Relaxed structures: P63/mmc Ho(10-10) on Pm-3m Rb3AuO(100)

3 cells of Ho(10-10) on 2 of Rb3AuO(100), with [0001] along [001]; the film is strained by +1.3% and −1.5% in the plane and +0.0% along its normal. The learned potential PET-MAD placed the film on the substrate, for up to three pairs of terminations. DFT then relaxed up to 6 Å on each side of the interface, with the rest of the substrate held and the rest of the film rigid, and the same atoms of each slab alone.

The interface (10 Au, 24 Ho, 10 O and 30 Rb atoms), relaxed in r2SCAN+rVV10:
74
Lattice="0 5.4624 0 -10.9247 0 0 0 0 53.76" pbc="T T F"
Rb -2.729 2.735 6.966
Au -0.621 0.004 7.148
Rb -8.287 0.006 8.861
Rb -10.872 2.735 9.424
O -2.958 2.733 9.504
O -8.184 2.733 9.622
Rb -2.685 0.002 9.902
Rb -5.586 2.727 10.22
Au -0.092 0.003 12.341
Rb -8.446 2.731 12.309
Rb -2.633 2.733 12.373
Au -5.392 0.002 12.495
Rb -8.194 0 15.06
Rb -2.731 0 15.06
O -8.194 2.731 15.06
Rb -5.462 2.731 15.06
O -2.731 2.731 15.06
Rb 0 2.731 15.06
Au -5.462 0 17.791
Au 0 0 17.791
Rb -8.194 2.731 17.791
Rb -2.731 2.731 17.791
Rb -8.194 0 20.522
Rb -2.731 0 20.522
O -8.194 2.731 20.522
Rb -5.462 2.731 20.522
O -2.731 2.731 20.522
Rb 0 2.731 20.522
Au -5.462 0 23.253
Au 0 0 23.253
Rb -8.194 2.731 23.253
Rb -2.731 2.731 23.253
Rb -8.194 0 25.984
Rb -2.731 0 25.984
O -8.194 2.731 25.984
Rb -5.462 2.731 25.984
O -2.731 2.731 25.984
Rb 0 2.731 25.984
Au -5.438 0.032 28.482
Rb -2.9 2.739 28.593
Rb -8.004 2.794 28.628
Au -0.052 5.275 28.752
Rb -7.988 0.042 30.836
Rb -0.081 2.278 31.224
O -8.426 2.818 31.426
Rb -6.02 2.527 32.482
Rb -2.3 4.929 33.25
Rb -9.472 4.105 33.637
O -0.966 2.45 33.862
Au -5.266 4.815 35.167
Ho -1.325 2.115 35.801
Ho -5.128 2.046 36.327
Ho -8.626 1.941 36.542
Ho -3.256 4.798 37.299
Ho -6.963 4.705 37.399
Ho -10.572 4.766 37.474
Ho -10.614 2.042 39.306
Ho -3.222 2.053 39.282
Ho -6.853 2.01 39.366
Ho -5.059 4.763 40.336
Ho -8.75 4.764 40.375
Ho -1.451 4.77 40.397
Ho -8.717 2.035 42.453
Ho -5.076 2.035 42.453
Ho -1.434 2.035 42.453
Ho -10.539 4.767 43.531
Ho -6.898 4.767 43.531
Ho -3.256 4.767 43.531
Ho -10.547 2.033 45.513
Ho -6.906 2.033 45.513
Ho -3.264 2.033 45.513
Ho -8.725 4.768 46.629
Ho -5.083 4.768 46.629
Ho -1.442 4.768 46.629

The slab of Pm-3m Rb3AuO(100) alone (10 Au, 10 O and 30 Rb atoms), relaxed in r2SCAN+rVV10:
50
Lattice="0 5.4624 0 -10.9247 0 0 0 0 40.32" pbc="T T F"
Rb -2.729 2.735 6.625
Au -0.621 0.004 6.807
Rb -8.287 0.006 8.52
Rb -10.872 2.735 9.084
O -2.958 2.733 9.163
O -8.184 2.733 9.281
Rb -2.685 0.002 9.562
Rb -5.586 2.727 9.88
Au -0.092 0.003 12
Rb -8.446 2.731 11.968
Rb -2.633 2.733 12.032
Au -5.392 0.002 12.154
Rb -8.194 0 14.719
Rb -2.731 0 14.719
O -8.194 2.731 14.719
Rb -5.462 2.731 14.719
O -2.731 2.731 14.719
Rb 0 2.731 14.719
Au -5.462 0 17.45
Au 0 0 17.45
Rb -8.194 2.731 17.45
Rb -2.731 2.731 17.45
Rb -8.194 0 20.181
Rb -2.731 0 20.181
O -8.194 2.731 20.181
Rb -5.462 2.731 20.181
O -2.731 2.731 20.181
Rb 0 2.731 20.181
Au -5.462 0 22.912
Au 0 0 22.912
Rb -8.194 2.731 22.912
Rb -2.731 2.731 22.912
Rb -8.194 0 25.643
Rb -2.731 0 25.643
O -8.194 2.731 25.643
Rb -5.462 2.731 25.643
O -2.731 2.731 25.643
Rb 0 2.731 25.643
Au -10.824 5.453 28.17
Au -5.524 0 28.322
Rb -8.055 2.729 28.347
Rb -3.006 2.749 28.399
Rb -0.128 2.713 30.456
Rb -8.13 5.45 30.77
O -2.715 2.72 31.066
O -8.401 2.719 31.173
Rb -5.379 2.722 31.343
Rb -2.828 5.454 31.821
Au -6.056 5.454 33.489
Rb -8.172 2.724 33.705

The strained slab of P63/mmc Ho(10-10) alone (24 Ho atoms), relaxed in r2SCAN+rVV10:
24
Lattice="0 5.4624 0 -10.9247 0 0 0 0 24" pbc="T T F"
Ho -8.797 2.016 6.93
Ho -5.156 2.016 6.93
Ho -1.514 2.016 6.93
Ho -10.618 4.747 8.033
Ho -6.977 4.747 8.033
Ho -3.335 4.747 8.033
Ho -10.618 2.016 9.887
Ho -6.976 2.016 9.887
Ho -3.335 2.016 9.887
Ho -8.798 4.747 10.979
Ho -5.156 4.747 10.979
Ho -1.515 4.747 10.979
Ho -8.794 2.016 13.085
Ho -5.152 2.016 13.085
Ho -1.511 2.016 13.085
Ho -10.616 4.747 14.163
Ho -6.974 4.747 14.163
Ho -3.333 4.747 14.163
Ho -10.624 2.013 16.146
Ho -6.982 2.013 16.146
Ho -3.341 2.013 16.146
Ho -8.802 4.748 17.262
Ho -5.16 4.748 17.262
Ho -1.519 4.748 17.262

The interface (10 Au, 24 Ho, 10 O and 30 Rb atoms), relaxed in r2SCAN+rVV10:
74
Lattice="0 5.4624 0 -10.9247 0 0 0 0 56" pbc="T T F"
Rb -3.391 0.001 7.598
O -2.638 2.723 7.92
Rb -0.211 2.739 8.09
Rb -3.408 2.73 10.444
Au -10.708 0.009 10.451
Rb -7.949 2.737 10.51
Au -5.611 0.006 10.854
Rb -2.603 0.003 13.05
Rb -0.016 2.733 12.965
O -8.174 2.737 13.062
O -2.736 2.735 13.126
Rb -8.262 0.005 13.247
Rb -5.45 2.731 13.429
Au -5.462 0 15.868
Au 0 0 15.868
Rb -8.194 2.731 15.868
Rb -2.731 2.731 15.868
Rb -8.194 0 18.599
Rb -2.731 0 18.599
O -8.194 2.731 18.599
Rb -5.462 2.731 18.599
O -2.731 2.731 18.599
Rb 0 2.731 18.599
Au -5.462 0 21.33
Au 0 0 21.33
Rb -8.194 2.731 21.33
Rb -2.731 2.731 21.33
Rb -8.194 0 24.061
Rb -2.731 0 24.061
O -8.194 2.731 24.061
Rb -5.462 2.731 24.061
O -2.731 2.731 24.061
Rb 0 2.731 24.061
Au -5.462 0 26.792
Au 0 0 26.792
Rb -8.194 2.731 26.792
Rb -2.731 2.731 26.792
Rb -8.206 0.002 29.407
Rb -2.737 0.012 29.4
Rb -5.473 2.741 29.395
Rb -0.011 2.741 29.412
O -8.211 2.733 29.594
O -2.737 2.744 29.592
Au -5.47 0.005 31.686
Au -0.016 0.013 31.786
Rb -8.228 2.731 32.183
Rb -2.743 2.767 32.181
Rb -5.578 0.172 35.035
Rb -0.134 0.185 35.191
O -0.154 2.917 36.524
Ho -9.366 2.926 37.7
Ho -1.87 2.926 37.696
Ho -5.619 2.925 38.103
Ho -7.444 0.196 38.958
Ho -3.793 0.196 38.961
Ho -0.156 0.198 39.129
Ho -7.498 2.929 40.924
Ho -3.742 2.929 40.925
Ho -0.158 2.929 40.93
Ho -5.62 0.198 41.917
Ho -9.262 0.198 41.987
Ho -1.978 0.198 41.987
Ho -9.261 2.93 44.06
Ho -5.619 2.93 44.06
Ho -1.978 2.93 44.06
Ho -7.441 0.2 45.138
Ho -3.8 0.2 45.138
Ho -0.158 0.2 45.138
Ho -7.449 2.928 47.12
Ho -3.808 2.928 47.12
Ho -0.166 2.928 47.12
Ho -9.268 0.2 48.236
Ho -5.627 0.2 48.236
Ho -1.985 0.2 48.236

The slab of Pm-3m Rb3AuO(100) alone (10 Au, 10 O and 30 Rb atoms), relaxed in r2SCAN+rVV10:
50
Lattice="0 5.4624 0 -10.9247 0 0 0 0 40.96" pbc="T T F"
Rb -3.391 0.001 6.74
O -2.638 2.723 7.063
Rb -0.211 2.739 7.233
Au -10.708 0.009 9.594
Rb -3.408 2.73 9.587
Rb -7.949 2.737 9.653
Au -5.611 0.006 9.997
Rb -0.016 2.733 12.108
Rb -2.603 0.003 12.192
O -8.174 2.737 12.205
O -2.736 2.735 12.269
Rb -8.262 0.005 12.389
Rb -5.45 2.731 12.572
Au -5.462 0 15.01
Au 0 0 15.01
Rb -8.194 2.731 15.01
Rb -2.731 2.731 15.01
Rb -8.194 0 17.742
Rb -2.731 0 17.742
O -8.194 2.731 17.742
Rb -5.462 2.731 17.742
O -2.731 2.731 17.742
Rb 0 2.731 17.742
Au -5.462 0 20.473
Au 0 0 20.473
Rb -8.194 2.731 20.473
Rb -2.731 2.731 20.473
Rb -8.194 0 23.204
Rb -2.731 0 23.204
O -8.194 2.731 23.204
Rb -5.462 2.731 23.204
O -2.731 2.731 23.204
Rb 0 2.731 23.204
Au -5.462 0 25.935
Au 0 0 25.935
Rb -8.194 2.731 25.935
Rb -2.731 2.731 25.935
Rb -0.018 2.726 28.393
Rb -8.123 0 28.552
O -8.212 2.733 28.719
O -2.728 2.732 28.666
Rb -2.838 0 28.788
Rb -5.433 2.723 28.861
Au -10.785 0.003 30.961
Rb -8.449 2.735 31.268
Au -5.714 5.456 31.324
Rb -2.042 2.736 31.387
Rb -5.306 2.726 33.664
O -2.896 2.728 33.849
Rb -2.171 0 34.185
